Relaxed structures: Im-3m Na(100) on Pm-3m Ti3InN(100)

1 cell of Na(100) on 1 of Ti3InN(100), with [010] along [010]; the film is strained by −0.1% and −0.1% in the plane and +0.6% along its normal. The learned potential PET-MAD placed the film on the substrate, for up to three pairs of terminations. DFT then relaxed up to 6 Å on each side of the interface, with the rest of the substrate held and the rest of the film rigid, and the same atoms of each slab alone.

The interface (In3N3Na6Ti9), relaxed in r2SCAN+rVV10:
21
Lattice="4.1785 0 0 0 4.1785 0 0 0 38.4" pbc="T T F"
In 4.177 4.176 7.634
Ti 2.088 2.089 7.822
Ti 2.091 0.002 9.755
Ti 4.174 2.088 9.752
N 2.086 2.091 9.875
In 0.001 0.003 11.901
Ti 2.092 2.092 11.912
Ti 2.092 0.003 13.965
Ti 0.003 2.092 13.965
N 2.092 2.093 13.993
In 0.003 0.003 16.061
Ti 2.093 2.093 16.058
Ti 2.092 0.003 18.043
Ti 0.004 2.093 18.043
N 2.093 2.093 18.27
Na 2.095 2.094 20.659
Na 0.007 0.005 22.529
Na 2.098 2.095 24.808
Na 0.01 0.007 27.116
Na 2.09 2.086 29.206
Na 0.002 0 31.324

The strained slab of Im-3m Na(100) alone (Na6), relaxed in r2SCAN+rVV10:
6
Lattice="4.1785 0 0 0 4.1785 0 0 0 24" pbc="T T F"
Na 2.107 2.115 6.55
Na 0.017 0.023 8.691
Na 2.106 2.111 10.863
Na 0.02 0.022 13.059
Na 2.1 2.101 15.148
Na 0.012 0.016 17.267

The interface (In3N3Na6Ti9), relaxed in r2SCAN+rVV10:
21
Lattice="4.1785 0 0 0 4.1785 0 0 0 38.4" pbc="T T F"
N 2.089 2.086 7.528
Ti 4.175 2.089 7.781
Ti 2.086 4.175 7.783
In 4.176 0.002 9.771
Ti 2.086 2.091 9.757
Ti 2.089 0.003 11.838
Ti 4.171 2.086 11.837
N 2.084 2.092 11.863
In 4.177 0.001 13.919
Ti 2.087 2.09 13.935
Ti 2.09 0.001 15.969
Ti 0 2.091 15.973
N 2.089 2.091 16.013
Ti 2.093 2.093 18.008
In 0.002 0.003 18.146
Na 0.008 2.099 20.628
Na 2.1 0.015 22.433
Na 0.013 2.111 24.648
Na 2.103 0.027 26.918
Na 0.004 2.106 29.007
Na 2.095 0.02 31.126
